Relaxed structures from a DFT study of Al on Si's site next to interstitial Na in SiO2 (P3221)

They can include metastable forms, forms that only their symmetry keeps from distorting, and reference structures, such as a clean host or a free molecule. Many lattices were held, and may come from another functional. Learned potentials proposed many of the starting structures, and made any amorphous part.

A supercell with the defect (1 Al, 1 Na, 48 O and 23 Si atoms), relaxed in r2SCAN:
73
Lattice="0 -8.5203 -5.416 0 8.5203 -5.416 9.8384 0 -5.416" pbc="T T T"
O 7.996 0.712 -13.906
O 8.62 3.205 -13.316
O 6.328 -1.144 -13.212
Si 9.656 4.278 -12.683
Si 7.213 0.091 -12.62
O 9.113 -2.962 -12.095
O 6.205 1.217 -12.021
O 8.794 5.437 -11.964
Na 7.308 -3.98 -11.579
O 8.214 -0.356 -11.481
O 3.411 -0.494 -11.429
O 5.663 3.69 -11.42
Si 3.862 -1.928 -10.844
Al 8.919 -1.773 -10.819
Si 6.186 2.287 -10.814
Si 8.728 6.535 -10.782
O 7.501 -5.926 -10.249
O 5.348 -1.825 -10.249
O 2.713 2.32 -10.218
O 7.639 2.536 -10.156
O 7.756 -2.591 -9.761
O 2.867 -2.387 -9.672
O 5.209 1.777 -9.626
O 7.745 6.009 -9.602
Si 8.539 -6.419 -9.074
Si 6.35 -2.31 -9.06
Si 1.401 -2.231 -9.04
Si 3.726 1.964 -9.028
Si 8.661 2.089 -8.99
Si 6.287 6.252 -8.953
O 0.98 -3.708 -8.541
O 5.739 -3.662 -8.392
O 8.167 0.736 -8.27
O 3.303 0.625 -8.246
O 5.817 4.87 -8.201
O 3.689 3.227 -8.009
O 6.398 -1.182 -7.905
O 8.757 3.272 -7.867
O 3.829 -5.383 -7.848
O 1.454 -1.187 -7.808
Si 0.05 -4.191 -7.32
Si 4.632 4.264 -7.252
Si 4.779 -4.236 -7.222
Si 7.247 -0.024 -7.189
Si 2.348 -0.037 -7.115
O 3.851 -3.075 -6.596
O 3.805 5.47 -6.602
O 1.245 -7.543 -6.496
O 6.192 1.015 -6.533
O 1.367 1.087 -6.509
O 0.942 -4.94 -6.206
O 5.419 3.469 -6.061
O 0.756 3.599 -6.141
O 8.168 -0.611 -6.001
O 3.279 -0.632 -5.934
Si 1.251 -6.319 -5.447
Si 3.809 -2.041 -5.351
Si 6.04 2.123 -5.388
Si 1.273 2.263 -5.408
O 2.734 2.538 -4.768
O 5.287 -1.842 -4.726
O 0.347 6.814 -4.731
O 0.57 -1.501 -4.62
O 0.153 -6.622 -4.31
O 2.886 -2.61 -4.153
O 5.123 1.631 -4.18
O 0.279 1.844 -4.209
Si 3.672 2.002 -3.565
Si 1.417 -2.279 -3.534
O 0.744 -3.673 -3.044
O 3.076 0.649 -2.944
O 1.551 -1.367 -2.199
Si 2.315 -0.049 -1.708

A supercell with the defect (1 Al, 1 Na, 48 O and 23 Si atoms), relaxed in HSE06:
73
Lattice="0 -8.5203 -5.416 0 8.5203 -5.416 9.8384 0 -5.416" pbc="T T T"
O 7.999 0.719 -13.901
O 8.627 3.209 -13.323
O 6.334 -1.138 -13.221
Si 9.658 4.277 -12.684
Si 7.219 0.089 -12.623
O 9.131 -2.978 -12.069
O 6.217 1.207 -12.013
O 8.798 5.425 -11.955
Na 7.309 -3.971 -11.565
O 8.221 -0.37 -11.495
O 3.435 -0.501 -11.444
O 5.665 3.675 -11.426
Si 3.861 -1.934 -10.846
Al 8.921 -1.774 -10.811
Si 6.184 2.278 -10.814
Si 8.719 6.527 -10.784
O 7.488 -5.927 -10.237
O 5.337 -1.836 -10.237
O 2.699 2.314 -10.202
O 7.626 2.532 -10.144
O 7.749 -2.58 -9.759
O 2.848 -2.375 -9.688
O 5.197 1.771 -9.638
O 7.724 6.008 -9.616
Si 8.535 -6.416 -9.074
Si 6.349 -2.301 -9.055
Si 1.393 -2.222 -9.041
Si 3.725 1.966 -9.027
Si 8.66 2.095 -8.99
Si 6.277 6.257 -8.954
O 0.985 -3.694 -8.53
O 5.754 -3.649 -8.374
O 8.177 0.75 -8.258
O 3.31 0.634 -8.234
O 5.815 4.881 -8.197
O 3.702 3.232 -8.019
O 3.843 -5.371 -7.864
O 6.4 -1.162 -7.917
O 8.767 3.283 -7.88
O 1.454 -1.17 -7.821
Si 0.059 -4.195 -7.317
Si 4.639 4.262 -7.254
Si 4.79 -4.236 -7.222
Si 7.254 -0.02 -7.192
Si 2.351 -0.035 -7.117
O 3.862 -3.082 -6.592
O 3.811 5.458 -6.592
O 1.254 -7.568 -6.476
O 6.206 1.013 -6.527
O 1.377 1.085 -6.503
O 0.952 -4.966 -6.225
O 0.758 3.589 -6.153
O 5.426 3.461 -6.072
O 8.17 -0.624 -6.015
O 3.274 -0.646 -5.944
Si 1.248 -6.333 -5.447
Si 3.8 -2.049 -5.354
Si 6.038 2.12 -5.39
Si 1.27 2.261 -5.41
O 2.722 2.545 -4.761
O 5.266 -1.84 -4.712
O 0.326 6.81 -4.72
O 0.556 -1.488 -4.596
O 0.139 -6.62 -4.322
O 2.866 -2.62 -4.173
O 5.107 1.63 -4.196
O 0.267 1.847 -4.223
Si 3.668 2.012 -3.569
Si 1.414 -2.275 -3.531
O 0.739 -3.663 -3.038
O 3.073 0.669 -2.935
O 1.579 -1.37 -2.201
Si 2.33 -0.051 -1.706

A supercell with the defect (1 Al, 1 Na, 48 O and 23 Si atoms), relaxed in PBEsol:
73
Lattice="0 -8.5203 -5.416 0 8.5203 -5.416 9.8384 0 -5.416" pbc="T T T"
O 7.992 0.691 -13.919
O 8.604 3.197 -13.302
O 6.326 -1.166 -13.187
Si 9.651 4.283 -12.689
Si 7.209 0.09 -12.614
O 9.098 -2.94 -12.111
O 6.185 1.223 -12.034
O 8.781 5.459 -11.989
Na 7.287 -3.943 -11.567
O 8.217 -0.328 -11.457
O 3.41 -0.475 -11.413
O 5.658 3.707 -11.403
Si 3.865 -1.925 -10.843
Al 8.932 -1.757 -10.814
Si 6.189 2.291 -10.814
Si 8.731 6.543 -10.783
O 7.516 -5.922 -10.263
O 5.37 -1.828 -10.269
O 2.737 2.322 -10.247
O 7.658 2.547 -10.175
O 7.783 -2.587 -9.739
O 2.887 -2.396 -9.65
O 0.175 1.887 -9.702
O 5.232 1.769 -9.604
O 7.762 5.992 -9.591
Si 8.542 -6.427 -9.072
Si 6.357 -2.316 -9.056
Si 1.403 -2.239 -9.037
Si 3.729 1.953 -9.032
Si 8.664 2.082 -8.992
Si 6.291 6.245 -8.953
O 0.976 -3.73 -8.558
O 5.743 -3.686 -8.409
O 3.298 0.596 -8.27
O 8.164 0.712 -8.29
O 5.809 4.849 -8.22
O 3.66 3.21 -7.996
O 6.373 -1.196 -7.882
O 8.741 3.262 -7.853
O 3.809 -5.391 -7.833
O 1.435 -1.204 -7.786
Si 0.038 -4.188 -7.321
Si 4.617 4.261 -7.256
Si 4.774 -4.235 -7.223
Si 7.236 -0.025 -7.188
Si 2.339 -0.039 -7.115
O 3.843 -3.055 -6.615
O 6.171 1.028 -6.554
O 3.785 5.481 -6.617
O 1.221 -7.535 -6.514
O 1.35 1.101 -6.531
O 0.936 -4.915 -6.185
O 0.754 3.623 -6.126
O 8.161 -0.587 -5.981
O 5.406 3.484 -6.043
O 3.28 -0.608 -5.918
Si 1.253 -6.314 -5.449
Si 3.817 -2.031 -5.352
Si 6.041 2.127 -5.387
Si 1.277 2.271 -5.41
O 2.753 2.546 -4.786
O 5.308 -1.821 -4.741
O 0.363 6.827 -4.743
O 0.601 -1.486 -4.636
O 5.14 1.619 -4.16
O 0.298 1.834 -4.194
O 2.912 -2.623 -4.138
Si 3.673 1.996 -3.566
Si 1.428 -2.284 -3.536
O 0.744 -3.691 -3.068
O 3.071 0.628 -2.961
O 1.54 -1.386 -2.179
Si 2.307 -0.051 -1.706

A supercell with the defect (1 Al, 1 Na, 48 O and 23 Si atoms), relaxed in RPBE:
73
Lattice="0 -8.5203 -5.416 0 8.5203 -5.416 9.8384 0 -5.416" pbc="T T T"
O 8.007 0.661 -13.929
O 8.606 3.171 -13.283
O 6.306 -1.17 -13.176
Si 9.646 4.282 -12.685
Si 7.204 0.091 -12.614
O 9.092 -2.924 -12.123
O 6.18 1.241 -12.049
O 8.753 5.457 -11.999
Na 7.266 -3.913 -11.569
O 3.402 -0.468 -11.405
O 8.207 -0.311 -11.443
O 5.656 3.727 -11.387
Si 3.862 -1.924 -10.838
Al 8.931 -1.746 -10.807
Si 6.201 2.303 -10.814
Si 8.724 6.542 -10.785
O 7.542 -5.926 -10.269
O 5.38 -1.825 -10.28
O 2.769 2.334 -10.268
O 7.68 2.566 -10.185
O 7.794 -2.582 -9.711
O 0.209 1.863 -9.68
O 2.897 -2.401 -9.63
O 5.259 1.763 -9.59
O 7.76 5.985 -9.584
Si 8.563 -6.446 -9.068
Si 6.353 -2.318 -9.048
Si 1.4 -2.245 -9.035
Si 3.742 1.943 -9.037
Si 8.676 2.072 -8.995
Si 6.281 6.244 -8.955
O 0.979 -3.744 -8.556
O 5.737 -3.702 -8.417
O 3.303 0.569 -8.3
O 8.168 0.685 -8.317
O 5.793 4.837 -8.229
O 3.644 3.189 -7.98
O 6.342 -1.198 -7.866
O 3.8 -5.409 -7.819
O 1.408 -1.199 -7.785
O 8.744 3.242 -7.835
Si 0.034 -4.186 -7.309
Si 4.764 -4.239 -7.221
Si 7.231 -0.024 -7.196
Si 4.602 4.253 -7.249
Si 2.331 -0.032 -7.13
O 3.822 -3.052 -6.626
O 6.168 1.047 -6.575
O 1.345 1.129 -6.566
O 3.762 5.477 -6.615
O 1.218 -7.508 -6.538
O 0.932 -4.884 -6.146
O 0.766 3.655 -6.108
O 8.16 -0.576 -5.978
O 5.395 3.491 -6.019
O 3.273 -0.591 -5.92
Si 1.267 -6.302 -5.445
Si 3.809 -2.023 -5.358
Si 6.053 2.129 -5.383
Si 1.288 2.282 -5.417
O 5.309 -1.805 -4.753
O 2.775 2.546 -4.797
O 0.368 6.822 -4.756
O 0.608 -1.465 -4.638
O 0.317 1.822 -4.194
O 2.913 -2.625 -4.135
O 5.164 1.602 -4.149
Si 3.685 1.981 -3.567
Si 1.422 -2.282 -3.535
O 0.734 -3.699 -3.08
O 3.08 0.6 -2.978
O 1.516 -1.386 -2.169
Si 2.3 -0.049 -1.71
